Relaxed structures from a DFT study of the reaction NH2* + aniline → NHPh* + NH3 (surface group's replacement) on α-cristobalite SiO2(101) with 4.9 NH2 per nm²

They can include metastable forms, forms that only their symmetry keeps from distorting, and reference structures, such as a clean host or a free molecule. Many lattices were held, and may come from another functional. Learned potentials proposed many of the starting structures, and made any amorphous part.

A slab (6 C, 31 H, 9 N, 56 O and 32 Si atoms), relaxed in r2SCAN+rVV10 with the first 40 atoms held:
134
Lattice="12.8567 0 0 -2.0524 12.6918 0 0 0 27.5" pbc="T T F"
H 7.08 2.814 6
H 3.353 5.987 6
H -0.375 9.16 6
H 8.755 12.333 6
H 1.73 0.184 6.474
H 10.859 3.357 6.474
H 7.132 6.53 6.474
H 3.405 9.703 6.474
O 5.86 1.102 7.332
O 2.133 4.275 7.332
O 11.262 7.448 7.332
O 7.535 10.621 7.332
Si 6.589 2.542 7.355
Si 2.862 5.715 7.355
Si -0.866 8.888 7.355
Si 8.264 12.061 7.355
Si 2.254 0.295 7.843
O 9.267 0.518 7.773
Si 11.383 3.467 7.843
O 5.539 3.691 7.773
Si 7.656 6.64 7.843
O 1.812 6.864 7.773
Si 3.929 9.813 7.843
O 10.941 10.037 7.773
O 0 2.816 7.898
O 9.129 5.989 7.898
O 5.402 9.162 7.898
O 1.675 12.335 7.898
Si 5.232 0.017 8.345
O 2.383 1.84 8.29
Si 1.505 3.19 8.345
O 11.512 5.013 8.29
Si 10.634 6.363 8.345
O 7.785 8.186 8.29
Si 6.907 9.536 8.345
O 4.058 11.358 8.29
O 7.806 2.577 8.414
O 4.078 5.75 8.414
O 0.351 8.923 8.414
O 9.481 12.096 8.414
Si 9.103 1.72 8.845
Si 1.65 8.068 8.846
O 10.41 2.671 8.868
Si 5.376 4.892 8.851
O 6.681 5.847 8.868
O 2.956 9.02 8.868
Si 10.779 11.238 8.853
O -0.773 12.192 8.868
O 5.28 0.652 9.823
O 1.538 3.817 9.832
O 10.684 6.994 9.833
O 6.918 10.16 9.835
O 8.882 1.133 10.331
O 5.164 4.317 10.346
O 1.439 7.496 10.339
O 10.583 10.667 10.354
Si 4.681 0.407 11.295
O 0.202 2.114 11.317
Si 0.966 3.541 11.311
O 9.307 5.289 11.252
Si 10.068 6.716 11.297
Si 6.351 9.912 11.323
O 1.876 11.666 11.321
O 5.573 8.492 11.36
O 3.642 1.592 11.635
O -0.072 4.714 11.706
O 9.032 7.898 11.669
O 5.334 11.098 11.731
Si 9.495 1.293 11.817
Si 5.747 4.455 11.85
Si 2.017 7.653 11.84
O 10.961 0.626 11.887
O 7.23 3.826 11.931
O 3.486 6.989 11.942
Si -1.691 10.804 11.859
O -0.209 10.174 11.958
O 9.64 2.85 12.24
Si 8.753 4.204 12.33
O 5.863 6.007 12.308
O 2.154 9.199 12.303
O -1.593 12.349 12.339
O 5.883 0.452 12.374
Si 12.461 1.031 12.364
O 2.157 3.582 12.4
O 11.248 6.728 12.411
Si 5.001 7.375 12.382
O 7.573 9.933 12.381
Si 1.308 10.583 12.382
O 8.512 0.531 12.85
Si 3.461 2.702 12.815
Si -0.282 5.886 12.801
O 1.005 6.876 12.833
Si 8.865 9.049 12.807
Si 5.131 12.292 12.82
O 4.774 3.654 12.86
O 10.189 9.984 12.861
N 12.579 1.703 13.931
N 8.854 4.748 13.944
N 1.51 11.246 13.941
N 5.176 7.987 13.974
H 12.165 2.622 14.057
H 8.56 5.704 14.13
H 4.768 8.901 14.137
H 1.329 12.243 14.064
N 3.195 1.952 14.31
N -0.55 5.169 14.337
N 8.608 8.348 14.338
H 9.769 4.611 14.362
N 4.833 11.792 14.416
H 2.226 1.891 14.603
H 7.634 8.224 14.594
H 3.886 11.482 14.615
H 12.312 1.11 14.706
H 0.263 4.718 14.743
H 4.902 7.362 14.722
H 1.142 10.732 14.73
H 7.703 3.011 14.843
H 5.528 11.289 14.947
H 11.901 5.778 15.038
H 7.269 1.373 15.149
H 3.808 2.137 15.095
H 9.151 8.674 15.123
N 7.258 2.337 15.456
H 6.435 4.84 15.669
C 6.162 2.763 16.158
C 5.829 4.129 16.225
H 5.602 0.794 16.822
C 5.361 1.852 16.87
C 4.752 4.557 16.985
H 4.521 5.619 17.029
C 4.283 2.297 17.624
C 3.964 3.65 17.693
H 3.683 1.572 18.167
H 3.127 3.992 18.29

A slab (6 C, 31 H, 9 N, 56 O and 32 Si atoms), relaxed in r2SCAN+rVV10 with the first 40 atoms held:
134
Lattice="12.8567 0 0 -2.0524 12.6918 0 0 0 27.5" pbc="T T F"
H 7.08 2.814 6
H 3.353 5.987 6
H -0.375 9.16 6
H 8.755 12.333 6
H 1.73 0.184 6.474
H 10.859 3.357 6.474
H 7.132 6.53 6.474
H 3.405 9.703 6.474
O 5.86 1.102 7.332
O 2.133 4.275 7.332
O 11.262 7.448 7.332
O 7.535 10.621 7.332
Si 6.589 2.542 7.355
Si 2.862 5.715 7.355
Si -0.866 8.888 7.355
Si 8.264 12.061 7.355
Si 2.254 0.294 7.843
O 9.266 0.518 7.774
Si 11.383 3.467 7.843
O 5.539 3.691 7.774
Si 7.656 6.64 7.843
O 1.812 6.864 7.774
Si 3.929 9.813 7.843
O 10.942 10.037 7.774
O 0 2.816 7.898
O 9.129 5.989 7.898
O 5.402 9.162 7.898
O 1.675 12.335 7.898
Si 5.232 0.017 8.345
O 2.383 1.84 8.29
Si 1.505 3.19 8.345
O 11.512 5.013 8.29
Si 10.634 6.363 8.345
O 7.785 8.186 8.29
Si 6.907 9.536 8.345
O 4.058 11.358 8.29
O 7.806 2.577 8.414
O 4.078 5.75 8.414
O 0.351 8.923 8.414
O 9.48 12.096 8.414
Si 1.649 8.066 8.848
Si 9.102 1.72 8.851
O 10.41 2.671 8.869
Si 5.376 4.892 8.853
O 6.682 5.846 8.867
O 2.954 9.019 8.867
Si 10.78 11.239 8.85
O -0.775 12.196 8.868
O 5.27 0.654 9.823
O 1.518 3.816 9.836
O 10.678 6.994 9.827
O 6.946 10.173 9.825
O 8.879 1.155 10.348
O 1.439 7.487 10.34
O 10.595 10.661 10.35
O 5.174 4.325 10.353
Si 4.66 0.419 11.294
Si 0.935 3.585 11.32
O 9.318 5.335 11.339
Si 10.069 6.767 11.297
O 5.569 8.512 11.317
Si 6.336 9.936 11.295
O 1.812 11.701 11.311
O 0.148 2.17 11.358
O 3.648 1.63 11.633
O 9.035 7.962 11.621
O 5.31 11.133 11.636
O -0.083 4.782 11.705
Si 2.03 7.669 11.836
O 10.927 0.654 11.939
Si 9.453 1.308 11.851
Si 5.748 4.493 11.858
O 3.496 7.006 11.945
Si -1.701 10.822 11.857
O 7.224 3.849 11.969
O -0.228 10.187 12.024
O 9.584 2.858 12.307
O 5.86 6.045 12.301
O 2.155 9.224 12.256
O -1.613 12.374 12.309
O 5.856 0.434 12.381
Si 12.437 1.052 12.38
O 2.136 3.605 12.402
Si 8.743 4.244 12.39
O 11.267 6.823 12.388
Si 5.008 7.423 12.377
O 7.531 9.96 12.386
Si 1.309 10.6 12.391
Si 3.452 2.743 12.804
Si -0.282 5.96 12.811
Si 8.823 9.073 12.794
Si 5.106 12.254 12.799
O 8.469 0.522 12.868
O 4.759 3.702 12.872
O 1.036 6.899 12.856
O 10.158 10.011 12.854
N 5.19 8.088 13.935
N 1.588 11.242 13.941
N -0.258 1.669 13.972
N 8.951 4.897 13.955
H 12.195 2.588 14.122
H 8.734 5.885 14.076
H 4.991 9.079 14.062
H 1.341 12.217 14.091
N 3.2 2.01 14.314
N 8.576 8.349 14.303
H 11.325 8.861 14.258
N 4.857 11.513 14.309
N -0.583 5.433 14.401
H 2.243 1.871 14.616
H 11.331 5.108 14.592
H 7.625 8.293 14.645
H 3.883 11.409 14.581
H 12.306 1.055 14.721
H 8.582 4.371 14.736
H 4.846 7.561 14.726
H 1.285 10.7 14.742
H 0.118 4.917 14.913
H 9.283 8.374 15.026
H 3.841 2.134 15.08
H 10.897 11.105 15.144
H 5.446 11.763 15.089
H -0.75 7.682 15.163
N -1.242 8.569 15.183
C -1.167 10.891 15.856
C -0.686 9.574 15.956
H 1.051 0.221 16.537
C -0.623 11.899 16.638
C 0.341 9.307 16.872
H 0.726 8.294 16.953
C 0.399 11.629 17.546
C 0.87 10.324 17.656
H 0.819 12.421 18.157
H 1.668 10.093 18.355

A slab (6 C, 28 H, 8 N, 56 O and 32 Si atoms), relaxed in r2SCAN+rVV10 with the first 40 atoms held:
130
Lattice="12.8567 0 0 -2.0524 12.6918 0 0 0 27.5" pbc="T T F"
H 7.08 2.814 6
H 3.353 5.987 6
H -0.375 9.16 6
H 8.755 12.333 6
H 1.73 0.184 6.474
H 10.859 3.357 6.474
H 7.132 6.53 6.474
H 3.405 9.703 6.474
O 5.86 1.102 7.332
O 2.133 4.275 7.332
O 11.262 7.448 7.332
O 7.535 10.621 7.332
Si 6.589 2.542 7.355
Si 2.862 5.715 7.355
Si -0.866 8.888 7.355
Si 8.264 12.061 7.355
Si 2.254 0.295 7.843
O 9.267 0.518 7.773
Si 11.383 3.467 7.843
O 5.539 3.691 7.773
Si 7.656 6.64 7.843
O 1.812 6.864 7.773
Si 3.929 9.813 7.843
O 10.941 10.037 7.773
O 0 2.816 7.898
O 9.129 5.989 7.898
O 5.402 9.162 7.898
O 1.675 12.335 7.898
Si 5.232 0.017 8.345
O 2.383 1.84 8.29
Si 1.505 3.19 8.345
O 11.512 5.013 8.29
Si 10.634 6.363 8.345
O 7.785 8.186 8.29
Si 6.907 9.536 8.345
O 4.058 11.358 8.29
O 7.806 2.577 8.414
O 4.078 5.75 8.414
O 0.351 8.923 8.414
O 9.481 12.096 8.414
Si 5.373 4.892 8.846
Si 9.103 1.72 8.852
O 10.408 2.675 8.867
O 6.683 5.841 8.869
Si 1.651 8.065 8.853
O 2.955 9.02 8.867
Si 10.779 11.238 8.852
O -0.773 12.192 8.867
O 5.264 0.659 9.823
O 1.544 3.826 9.825
O 10.68 6.982 9.834
O 6.94 10.173 9.824
O 5.125 4.317 10.333
O 8.904 1.158 10.355
O 1.455 7.497 10.354
O 10.58 10.666 10.352
Si 4.671 0.417 11.3
O 0.167 2.173 11.325
Si 0.949 3.589 11.301
Si 10.086 6.757 11.311
O 5.577 8.51 11.331
Si 6.347 9.932 11.3
O 1.853 11.682 11.322
O 9.322 5.331 11.366
O -0.074 4.791 11.648
O 9.057 7.955 11.641
O 3.635 1.6 11.661
O 5.316 11.124 11.651
Si 5.724 4.474 11.825
Si 9.472 1.32 11.862
O 7.196 3.806 11.857
Si 2.031 7.665 11.858
Si -1.704 10.838 11.857
O 10.948 0.688 11.982
O 3.505 7.021 11.981
O -0.229 10.196 11.978
O 9.558 2.874 12.324
O 5.874 6.024 12.264
O 2.137 9.217 12.302
O -1.6 12.391 12.296
O 5.877 0.444 12.376
Si 12.471 1.083 12.389
O 2.141 3.607 12.391
Si 8.675 4.232 12.354
O 11.272 6.774 12.411
Si 5.033 7.404 12.383
O 7.557 9.965 12.371
Si 1.293 10.599 12.386
Si 3.449 2.738 12.81
Si -0.264 5.915 12.805
Si 8.858 9.09 12.789
Si 5.12 12.257 12.8
O 8.485 0.517 12.869
O 4.752 3.699 12.857
O 1.039 6.877 12.87
O 10.165 10.045 12.871
N -0.165 1.737 13.949
N 8.622 4.921 13.934
N 1.51 11.261 13.944
H 8.765 5.93 13.996
N 5.282 8.028 13.952
H -0.344 2.731 14.078
H 5.04 9.001 14.125
H 1.336 12.256 14.073
H 7.768 2.398 14.239
N 3.231 2.02 14.339
N -0.488 5.179 14.328
N 8.599 8.337 14.299
N 4.864 11.534 14.321
H 7.611 8.23 14.52
H 2.261 1.907 14.62
H 3.887 11.418 14.576
H 12.334 1.218 14.739
H 11.419 5.097 14.67
H 5.019 7.449 14.739
H 1.153 10.744 14.736
C 7.773 4.443 14.938
C 7.386 3.096 14.977
H 3.801 2.365 15.1
H 0.146 5.41 15.077
H 9.111 8.684 15.097
H 5.423 11.829 15.107
H 6.209 1.597 15.937
C 6.502 2.644 15.945
C 7.272 5.307 15.922
H 7.576 6.349 15.91
C 5.989 3.51 16.907
C 6.393 4.842 16.891
H 6.016 5.532 17.641
H 5.301 3.152 17.665

A slab (6 C, 28 H, 8 N, 56 O and 32 Si atoms), relaxed in r2SCAN+rVV10 with the first 40 atoms held:
130
Lattice="12.8567 0 0 -2.0524 12.6918 0 0 0 27.5" pbc="T T F"
H 7.08 2.814 6
H 3.353 5.987 6
H -0.375 9.16 6
H 8.755 12.333 6
H 1.73 0.184 6.474
H 10.859 3.357 6.474
H 7.132 6.53 6.474
H 3.405 9.703 6.474
O 5.86 1.102 7.332
O 2.133 4.275 7.332
O 11.262 7.448 7.332
O 7.535 10.621 7.332
Si 6.589 2.542 7.355
Si 2.862 5.715 7.355
Si -0.866 8.888 7.355
Si 8.264 12.061 7.355
Si 2.254 0.295 7.843
O 9.267 0.518 7.773
Si 11.383 3.467 7.843
O 5.539 3.691 7.773
Si 7.656 6.64 7.843
O 1.812 6.864 7.773
Si 3.929 9.813 7.843
O 10.941 10.037 7.773
O 0 2.816 7.898
O 9.129 5.989 7.898
O 5.402 9.162 7.898
O 1.675 12.335 7.898
Si 5.232 0.017 8.345
O 2.383 1.84 8.29
Si 1.505 3.19 8.345
O 11.512 5.013 8.29
Si 10.634 6.363 8.345
O 7.785 8.186 8.29
Si 6.907 9.536 8.345
O 4.058 11.358 8.29
O 7.806 2.577 8.414
O 4.078 5.75 8.414
O 0.351 8.923 8.414
O 9.481 12.096 8.414
Si 5.373 4.892 8.847
Si 9.103 1.72 8.852
O 10.408 2.674 8.868
O 6.683 5.841 8.869
Si 1.651 8.065 8.852
O 2.955 9.02 8.867
Si 10.779 11.238 8.852
O -0.773 12.192 8.867
O 5.264 0.658 9.824
O 1.546 3.824 9.826
O 10.679 6.977 9.837
O 6.942 10.171 9.824
O 5.125 4.317 10.333
O 8.9 1.156 10.353
O 1.455 7.496 10.353
O 10.579 10.667 10.352
Si 4.671 0.413 11.301
O 0.165 2.17 11.321
Si 0.948 3.585 11.301
Si 10.084 6.752 11.314
O 5.579 8.505 11.33
Si 6.348 9.928 11.3
O 1.854 11.679 11.32
O 9.319 5.327 11.371
O -0.072 4.789 11.647
O 9.058 7.952 11.643
O 5.317 11.12 11.649
O 3.636 1.596 11.665
Si 5.724 4.471 11.825
Si 9.47 1.314 11.859
O 7.194 3.799 11.857
Si 2.032 7.663 11.857
Si -1.704 10.837 11.856
O 10.947 0.682 11.973
O 3.506 7.019 11.978
O -0.229 10.194 11.974
O 9.557 2.868 12.324
O 5.876 6.02 12.265
O 2.136 9.215 12.302
O -1.6 12.39 12.298
O 5.877 0.439 12.378
Si 12.468 1.081 12.385
O 2.138 3.6 12.393
Si 8.673 4.225 12.357
O 11.269 6.767 12.416
Si 5.034 7.401 12.383
O 7.556 9.959 12.373
Si 1.292 10.597 12.385
Si 3.448 2.735 12.813
Si -0.264 5.912 12.806
Si 8.858 9.088 12.791
Si 5.12 12.251 12.8
O 8.487 0.51 12.867
O 4.751 3.698 12.856
O 1.039 6.874 12.867
O 10.165 10.044 12.87
N -0.179 1.739 13.945
N 8.615 4.91 13.937
N 1.504 11.26 13.944
H 8.747 5.92 13.998
N 5.28 8.024 13.953
H -0.375 2.73 14.07
H 5.035 8.996 14.126
H 1.334 12.256 14.069
N 3.232 2.026 14.346
H 7.803 2.373 14.264
N -0.491 5.179 14.328
N 8.603 8.337 14.303
N 4.868 11.526 14.32
H 7.618 8.245 14.541
H 2.267 1.923 14.641
H 3.895 11.406 14.583
H 12.321 1.216 14.733
H 11.427 5.14 14.702
H 5.013 7.444 14.737
H 1.134 10.748 14.733
C 7.768 4.426 14.94
C 7.404 3.072 14.991
H 3.823 2.353 15.098
H 0.187 5.339 15.057
H 9.139 8.662 15.095
H 5.437 11.807 15.104
C 7.245 5.291 15.912
H 7.53 6.339 15.889
H 6.247 1.564 15.963
C 6.521 2.616 15.959
C 5.988 3.483 16.909
C 6.368 4.823 16.88
H 5.974 5.514 17.62
H 5.303 3.121 17.668

A slab (6 C, 28 H, 8 N, 56 O and 32 Si atoms), relaxed in r2SCAN+rVV10 with the first 40 atoms held:
130
Lattice="12.8567 0 0 -2.0524 12.6918 0 0 0 27.5" pbc="T T F"
H 7.08 2.814 6
H 3.353 5.987 6
H -0.375 9.16 6
H 8.755 12.333 6
H 1.73 0.184 6.474
H 10.859 3.357 6.474
H 7.132 6.53 6.474
H 3.405 9.703 6.474
O 5.86 1.102 7.332
O 2.133 4.275 7.332
O 11.262 7.448 7.332
O 7.535 10.621 7.332
Si 6.589 2.542 7.355
Si 2.862 5.715 7.355
Si -0.866 8.888 7.355
Si 8.264 12.061 7.355
Si 2.254 0.295 7.843
O 9.267 0.518 7.773
Si 11.383 3.467 7.843
O 5.539 3.691 7.773
Si 7.656 6.64 7.843
O 1.812 6.864 7.773
Si 3.929 9.813 7.843
O 10.941 10.037 7.773
O 0 2.816 7.898
O 9.129 5.989 7.898
O 5.402 9.162 7.898
O 1.675 12.335 7.898
Si 5.232 0.017 8.345
O 2.383 1.84 8.29
Si 1.505 3.19 8.345
O 11.512 5.013 8.29
Si 10.634 6.363 8.345
O 7.785 8.186 8.29
Si 6.907 9.536 8.345
O 4.058 11.358 8.29
O 7.806 2.577 8.414
O 4.078 5.75 8.414
O 0.351 8.923 8.414
O 9.481 12.096 8.414
Si 9.103 1.72 8.849
O 10.408 2.674 8.868
Si 5.375 4.892 8.852
O 6.681 5.845 8.867
Si 1.651 8.066 8.851
O 2.955 9.02 8.867
Si 10.779 11.239 8.853
O -0.773 12.192 8.867
O 5.265 0.658 9.822
O 1.537 3.826 9.825
O 10.678 6.986 9.833
O 6.939 10.172 9.825
O 8.893 1.151 10.348
O 5.163 4.32 10.349
O 1.451 7.496 10.349
O 10.576 10.676 10.356
Si 4.657 0.433 11.295
O 0.147 2.183 11.329
Si 0.928 3.6 11.297
O 9.227 5.366 11.312
Si 10.05 6.763 11.296
O 5.546 8.534 11.334
Si 6.333 9.949 11.298
O 1.825 11.707 11.327
O 3.635 1.636 11.631
O -0.091 4.806 11.635
O 9.043 7.982 11.623
O 5.317 11.158 11.634
Si 9.462 1.33 11.85
Si 5.718 4.495 11.859
Si 2.006 7.677 11.858
Si -1.719 10.854 11.864
O 10.931 0.683 11.979
O 7.186 3.83 11.984
O 3.478 7.03 12.003
O -0.247 10.209 11.993
O 9.575 2.893 12.273
O 5.848 6.051 12.281
O 2.12 9.232 12.288
O -1.613 12.407 12.305
O 5.857 0.459 12.377
Si 12.449 1.095 12.394
O 2.119 3.623 12.388
Si 8.702 4.253 12.362
O 11.219 6.747 12.414
Si 5.004 7.433 12.392
O 7.534 9.973 12.38
Si 1.277 10.613 12.389
Si 3.427 2.751 12.797
Si -0.296 5.919 12.803
Si 8.841 9.101 12.784
Si 5.109 12.281 12.792
O 8.464 0.558 12.87
O 4.723 3.722 12.876
O 0.994 6.902 12.858
O 10.142 10.065 12.874
N 8.87 4.959 13.917
N 1.507 11.267 13.948
N -0.211 1.758 13.953
H 8.878 5.979 13.956
N 5.249 8.077 13.953
H -0.396 2.754 14.068
H 5.066 9.068 14.094
H 1.325 12.261 14.079
N 3.176 1.994 14.303
N -0.487 5.184 14.326
N 8.604 8.326 14.289
N 4.86 11.533 14.303
H 8.535 2.352 14.549
H 7.623 8.179 14.52
H 3.88 11.412 14.546
H 2.199 1.886 14.563
H 12.257 1.253 14.738
H 11.447 5.121 14.734
H 4.921 7.545 14.748
H 1.154 10.746 14.74
H 0.211 5.343 15.036
H 3.736 2.284 15.091
H 9.102 8.699 15.085
H 5.393 11.857 15.097
C 8.964 4.376 15.176
C 8.792 2.999 15.38
H 9.386 6.253 16.135
C 9.266 5.183 16.286
C 8.945 2.458 16.649
H 8.813 1.387 16.782
C 9.405 4.628 17.551
C 9.254 3.259 17.744
H 9.633 5.275 18.394
H 9.368 2.825 18.731

A slab (6 C, 28 H, 8 N, 56 O and 32 Si atoms), relaxed in r2SCAN+rVV10 with the first 40 atoms held:
130
Lattice="12.8567 0 0 -2.0524 12.6918 0 0 0 27.5" pbc="T T F"
H 7.08 2.814 6
H 3.353 5.987 6
H -0.375 9.16 6
H 8.755 12.333 6
H 1.73 0.184 6.474
H 10.859 3.357 6.474
H 7.132 6.53 6.474
H 3.405 9.703 6.474
O 5.86 1.102 7.332
O 2.133 4.275 7.332
O 11.262 7.448 7.332
O 7.535 10.621 7.332
Si 6.589 2.542 7.355
Si 2.862 5.715 7.355
Si -0.866 8.888 7.355
Si 8.264 12.061 7.355
Si 2.254 0.294 7.843
O 9.266 0.518 7.774
Si 11.383 3.467 7.843
O 5.539 3.691 7.774
Si 7.656 6.64 7.843
O 1.812 6.864 7.774
Si 3.929 9.813 7.843
O 10.942 10.037 7.774
O 0 2.816 7.898
O 9.129 5.989 7.898
O 5.402 9.162 7.898
O 1.675 12.335 7.898
Si 5.232 0.017 8.345
O 2.383 1.84 8.29
Si 1.505 3.19 8.345
O 11.512 5.013 8.29
Si 10.634 6.363 8.345
O 7.785 8.186 8.29
Si 6.907 9.536 8.345
O 4.058 11.358 8.29
O 7.806 2.577 8.414
O 4.078 5.75 8.414
O 0.351 8.923 8.414
O 9.48 12.096 8.414
Si 5.373 4.892 8.847
Si 9.103 1.72 8.852
O 10.408 2.674 8.869
O 6.683 5.842 8.869
Si 1.651 8.065 8.853
O 2.955 9.02 8.868
Si 10.779 11.239 8.852
O -0.773 12.192 8.868
O 5.266 0.657 9.825
O 1.545 3.825 9.827
O 10.682 6.986 9.833
O 6.939 10.17 9.826
O 5.127 4.316 10.333
O 8.9 1.155 10.354
O 1.454 7.496 10.353
O 10.577 10.667 10.351
Si 4.673 0.41 11.301
O 0.169 2.165 11.322
Si 0.949 3.583 11.302
O 9.317 5.324 11.345
Si 10.082 6.75 11.306
O 5.575 8.505 11.333
Si 6.347 9.927 11.304
O 1.857 11.676 11.32
O 9.051 7.945 11.645
O 3.635 1.593 11.663
O -0.074 4.783 11.653
O 5.318 11.118 11.659
Si 5.725 4.47 11.826
Si 9.472 1.316 11.859
O 7.197 3.802 11.863
Si 2.029 7.661 11.858
Si -1.703 10.835 11.855
O 10.948 0.681 11.972
O 3.503 7.015 11.981
O -0.228 10.192 11.969
O 9.561 2.87 12.318
Si 8.681 4.23 12.346
O 5.872 6.018 12.268
O 2.136 9.211 12.306
O -1.599 12.386 12.3
O 5.877 0.438 12.379
Si 12.469 1.078 12.386
O 2.141 3.599 12.393
O 11.263 6.76 12.412
Si 5.031 7.399 12.385
O 7.558 9.957 12.375
Si 1.292 10.594 12.384
Si 3.449 2.731 12.811
Si -0.269 5.909 12.808
Si 8.859 9.084 12.791
Si 5.122 12.255 12.805
O 8.487 0.517 12.868
O 4.755 3.691 12.856
O 1.034 6.872 12.867
O 10.168 10.038 12.867
N -0.178 1.734 13.947
N 8.653 4.93 13.918
N 1.503 11.257 13.943
H 8.816 5.935 13.981
N 5.28 8.019 13.955
H -0.377 2.724 14.075
H 5.032 8.989 14.135
H 1.315 12.249 14.073
H 7.655 2.448 14.194
N 3.232 2.018 14.342
N -0.497 5.184 14.334
N 8.619 8.337 14.307
N 4.872 11.544 14.332
H 7.637 8.213 14.545
H 2.267 1.921 14.64
H 3.901 11.438 14.607
H 12.324 1.208 14.734
H 11.417 5.13 14.696
H 5.031 7.435 14.742
H 1.155 10.733 14.734
C 7.416 3.129 15.005
C 7.885 4.45 14.982
H 3.827 2.334 15.096
H 0.168 5.367 15.069
H 9.139 8.693 15.096
H 5.456 11.819 15.107
H 6.278 1.65 16.043
C 6.632 2.677 16.058
C 7.557 5.291 16.056
H 7.925 6.312 16.052
C 6.301 3.518 17.116
C 6.775 4.828 17.104
H 5.691 3.161 17.939
H 6.538 5.5 17.925

A slab (6 C, 28 H, 8 N, 56 O and 32 Si atoms), relaxed in r2SCAN+rVV10 with the first 40 atoms held:
130
Lattice="12.8567 0 0 -2.0524 12.6918 0 0 0 27.5" pbc="T T F"
H 7.08 2.814 6
H 3.353 5.987 6
H -0.375 9.16 6
H 8.755 12.333 6
H 1.73 0.184 6.474
H 10.859 3.357 6.474
H 7.132 6.53 6.474
H 3.405 9.703 6.474
O 5.86 1.102 7.332
O 2.133 4.275 7.332
O 11.262 7.448 7.332
O 7.535 10.621 7.332
Si 6.589 2.542 7.355
Si 2.862 5.715 7.355
Si -0.866 8.888 7.355
Si 8.264 12.061 7.355
Si 2.254 0.295 7.843
O 9.267 0.518 7.773
Si 11.383 3.467 7.843
O 5.539 3.691 7.773
Si 7.656 6.64 7.843
O 1.812 6.864 7.773
Si 3.929 9.813 7.843
O 10.941 10.037 7.773
O 0 2.816 7.898
O 9.129 5.989 7.898
O 5.402 9.162 7.898
O 1.675 12.335 7.898
Si 5.232 0.017 8.345
O 2.383 1.84 8.29
Si 1.505 3.19 8.345
O 11.512 5.013 8.29
Si 10.634 6.363 8.345
O 7.785 8.186 8.29
Si 6.907 9.536 8.345
O 4.058 11.358 8.29
O 7.806 2.577 8.414
O 4.078 5.75 8.414
O 0.351 8.923 8.414
O 9.481 12.096 8.414
Si 5.378 4.894 8.849
Si 1.651 8.068 8.846
Si 10.777 11.238 8.849
Si 9.103 1.719 8.852
O 10.408 2.673 8.867
O 6.682 5.848 8.867
O 2.955 9.021 8.868
O -0.772 12.189 8.867
O 5.274 0.645 9.831
O 1.534 3.811 9.839
O 10.672 6.989 9.83
O 6.945 10.17 9.826
O 5.181 4.322 10.346
O 1.453 7.496 10.344
O 10.555 10.651 10.336
O 8.883 1.155 10.35
Si 4.678 0.391 11.303
O 0.166 2.125 11.306
Si 0.932 3.547 11.315
O 9.284 5.327 11.322
Si 10.058 6.748 11.297
O 5.563 8.511 11.32
Si 6.348 9.927 11.299
O 1.834 11.672 11.311
O 9.037 7.948 11.642
O 5.322 11.123 11.649
O 3.665 1.588 11.678
O -0.078 4.753 11.695
Si 2.026 7.668 11.845
Si -1.708 10.813 11.832
O 10.938 0.67 11.941
Si 9.465 1.31 11.852
Si 5.739 4.494 11.855
O -0.237 10.149 11.911
O 7.207 3.838 11.997
O 3.491 7.007 11.982
O -1.562 12.369 12.248
O 9.579 2.86 12.311
O 5.864 6.047 12.294
O 2.147 9.217 12.295
O 5.862 0.408 12.403
Si 12.457 1.029 12.377
O 2.12 3.576 12.417
Si 8.732 4.241 12.391
O 11.251 6.763 12.39
Si 5.013 7.422 12.385
O 7.544 9.947 12.385
Si 1.265 10.576 12.357
Si 3.441 2.727 12.808
Si -0.283 5.929 12.795
O 1.015 6.891 12.844
Si 8.853 9.08 12.797
Si 5.128 12.245 12.808
O 8.48 0.519 12.868
O 4.721 3.727 12.851
O 10.165 10.031 12.856
N 5.22 8.083 13.944
N 1.408 11.232 13.931
N 12.525 1.545 13.99
N 8.963 4.906 13.95
H 8.773 5.9 14.07
H 5.03 9.076 14.07
H 0.981 12.146 14.064
N 3.167 1.971 14.319
H 12.017 2.377 14.258
N 8.609 8.337 14.311
N 4.879 11.514 14.326
H 0.575 1.539 14.44
N -0.603 5.319 14.363
H 11.264 5.124 14.513
H 2.068 5.618 14.538
H 7.636 8.246 14.587
H 3.912 11.432 14.622
H 3.976 1.505 14.716
H 8.584 4.393 14.736
H 4.869 7.562 14.736
H 1.129 10.627 14.694
H 2.761 2.568 15.033
H 9.189 8.615 15.089
H 5.493 11.734 15.094
C 0.233 4.836 15.36
C 1.62 5.06 15.352
H 3.486 4.76 16.35
H 11.474 3.92 16.448
C -0.31 4.103 16.428
C 2.416 4.57 16.379
C 0.497 3.609 17.441
C 1.87 3.837 17.43
H 0.046 3.04 18.248
H 2.501 3.455 18.226
